Relaxed crystal structures

InGa3As4 (P-43m), relaxed in HSE06+D3:
{"group": "P-43m", "cell": {"a": 5.714}, "sites": [["In", "1a", 0, 0, 0], ["Ga", "3c", 0, 0.5, 0.5], ["As", "4e", 0.2595, 0.2595, 0.2595]]}

Ba2AsCl (R-3m), relaxed in HSE06+D3:
{"group": "R-3m", "cell": {"a": 4.671, "c": 22.04}, "sites": [["As", "3a", 0, 0, 0], ["Cl", "3b", 0, 0, 0.5], ["Ba", "6c", 0, 0, 0.256]]}

Ba2AsF (R-3m), relaxed in HSE06+D3:
{"group": "R-3m", "cell": {"a": 4.546, "c": 19.001}, "sites": [["As", "3a", 0, 0, 0], ["F", "3b", 0, 0, 0.5], ["Ba", "6c", 0, 0, 0.2419]]}

Ba2AsF (P21/c), relaxed in HSE06+D3:
{"group": "P2_1/c", "cell": {"a": 7.651, "b": 8.375, "c": 7.474, "beta": 102.96}, "sites": [["As", "4e", 0.3022, 0.061, 0.185], ["F", "4e", 0.1244, 0.6533, 0.1189], ["Ba", "4e", 0.0705, 0.3787, 0.2589], ["Ba", "4e", 0.5856, 0.2653, 0.0068]]}

BaLaAsO (P21/c), relaxed in HSE06+D3:
{"group": "P2_1/c", "cell": {"a": 7.669, "b": 7.772, "c": 6.985, "beta": 102.64}, "sites": [["As", "4e", 0.2815, 0.0802, 0.1586], ["O", "4e", 0.1058, 0.6495, 0.1196], ["La", "4e", 0.0449, 0.377, 0.2366], ["Ba", "4e", 0.5962, 0.273, -0.0071]]}

BaSrAsF (P21/c), relaxed in HSE06+D3:
{"group": "P2_1/c", "cell": {"a": 7.112, "b": 8.289, "c": 7.329, "beta": 100.14}, "sites": [["As", "4e", 0.3261, 0.0503, 0.2028], ["F", "4e", 0.1092, 0.6667, 0.0943], ["Ba", "4e", 0.0968, 0.388, 0.2573], ["Sr", "4e", 0.5898, 0.2667, 0.0049]]}

Ba2AsF (Pnma), relaxed in HSE06+D3:
{"group": "Pnma", "cell": {"a": 15.925, "b": 4.679, "c": 7.211}, "sites": [["As", "4c", 0.1367, 0.25, -0.042], ["F", "4c", 0.4473, 0.25, 0.8918], ["Ba", "4c", 0.4722, 0.25, 0.2476], ["Ba", "4c", 0.3064, 0.25, 0.7221]]}

Ba3CaAs2F2 (P-1), relaxed in HSE06+D3:
{"group": "P-1", "cell": {"a": 7.012, "b": 8.285, "c": 7.439, "alpha": 90.7, "beta": 99.67, "gamma": 90.79}, "sites": [["As", "2i", 0.3355, 0.0505, 0.184], ["As", "2i", 0.3264, 0.4539, 0.7241], ["F", "2i", 0.1227, 0.6698, 0.0912], ["F", "2i", 0.0774, 0.8338, 0.5847], ["Ba", "2i", 0.1039, 0.3872, 0.2483], ["Ba", "2i", 0.0959, 0.1077, 0.7642], ["Ca", "2i", 0.5856, 0.2715, -0.0025], ["Ba", "2i", 0.5949, 0.2351, 0.5083]]}

Ba3MgAs2F2 (P-1), relaxed in r2SCAN:
{"group": "P-1", "cell": {"a": 6.74, "b": 9.239, "c": 7.16, "alpha": 81.83, "beta": 103.43, "gamma": 99.38}, "sites": [["As", "2i", 0.3561, 0.0986, 0.2226], ["As", "2i", 0.3047, 0.4393, 0.7269], ["F", "2i", 0.204, 0.6842, 0.0343], ["F", "2i", 0.053, 0.8307, 0.5561], ["Ba", "2i", 0.1291, 0.3839, 0.243], ["Ba", "2i", 0.1852, 0.0465, 0.7686], ["Mg", "2i", 0.5456, 0.3377, 0.0506], ["Ba", "2i", 0.6739, 0.2453, 0.5899]]}

BaSrAsF (P-1), relaxed in r2SCAN:
{"group": "P-1", "cell": {"a": 7.526, "b": 8.294, "c": 7.52, "alpha": 89.37, "beta": 102.35, "gamma": 89.29}, "sites": [["As", "2i", 0.3046, 0.0651, 0.189], ["As", "2i", 0.2995, 0.4333, 0.6856], ["F", "2i", 0.1205, 0.6408, 0.0909], ["F", "2i", 0.1631, 0.8288, 0.7133], ["Sr", "2i", 0.0598, 0.3841, 0.2508], ["Ba", "2i", 0.0808, 0.122, 0.7826], ["Sr", "2i", 0.5959, 0.2652, 0.0099], ["Ba", "2i", 0.5864, 0.2368, 0.5018]]}

Ba3CaAs2F2 (P21), relaxed in HSE06+D3:
{"group": "P2_1", "cell": {"a": 7.06, "b": 8.284, "c": 14.749, "beta": 99.83}, "sites": [["As", "2a", 0.3431, 0.0505, 0.2092], ["As", "2a", 0.6649, 0.956, 0.0194], ["As", "2a", 0.3191, 0.4441, 0.4713], ["As", "2a", 0.6851, 0.5495, 0.2558], ["F", "2a", 0.1379, 0.6731, 0.1723], ["F", "2a", 0.8851, 0.3239, 0.0775], ["F", "2a", 0.0922, 0.8381, 0.4183], ["F", "2a", 0.9299, 0.1613, 0.3308], ["Ba", "2a", 0.11, 0.3836, 0.2446], ["Ba", "2a", 0.8961, 0.6119, 0.0035], ["Ba", "2a", 0.097, 0.1079, 0.51], ["Ba", "2a", 0.9112, 0.8957, 0.2367], ["Ba", "2a", 0.5996, 0.2315, 0.372], ["Ba", "2a", 0.4106, 0.7658, 0.3644], ["Ca", "2a", 0.5905, 0.2725, 0.117], ["Ca", "2a", 0.4179, 0.7311, 0.1187]]}

Ba2AsF (Pbca), relaxed in HSE06+D3:
{"group": "Pbca", "cell": {"a": 14.909, "b": 8.428, "c": 7.401}, "sites": [["As", "8c", 0.1502, 0.0624, 0.1216], ["F", "8c", 0.0656, 0.6566, 0.0955], ["Ba", "8c", 0.0356, 0.3798, 0.2405], ["Ba", "8c", 0.2055, 0.7449, 0.8845]]}

Ba2AsF (I-42d), relaxed in HSE06+D3:
{"group": "I-42d", "cell": {"a": 7.613, "c": 8.094}, "sites": [["F", "4a", 0, 0, 0], ["As", "4b", 0, 0, 0.5], ["Ba", "8d", 0.1992, 0.25, 0.125]]}

Ba2AsF (Pca21), relaxed in HSE06+D3:
{"group": "Pca2_1", "cell": {"a": 8.711, "b": 7.457, "c": 7.208}, "sites": [["As", "4a", 0.0604, 0.2991, 0.122], ["F", "4a", 0.675, 0.1611, 0.1257], ["Ba", "4a", 0.3892, 0.0939, 0.1684], ["Ba", "4a", 0.7481, 0.4093, 0.8772]]}
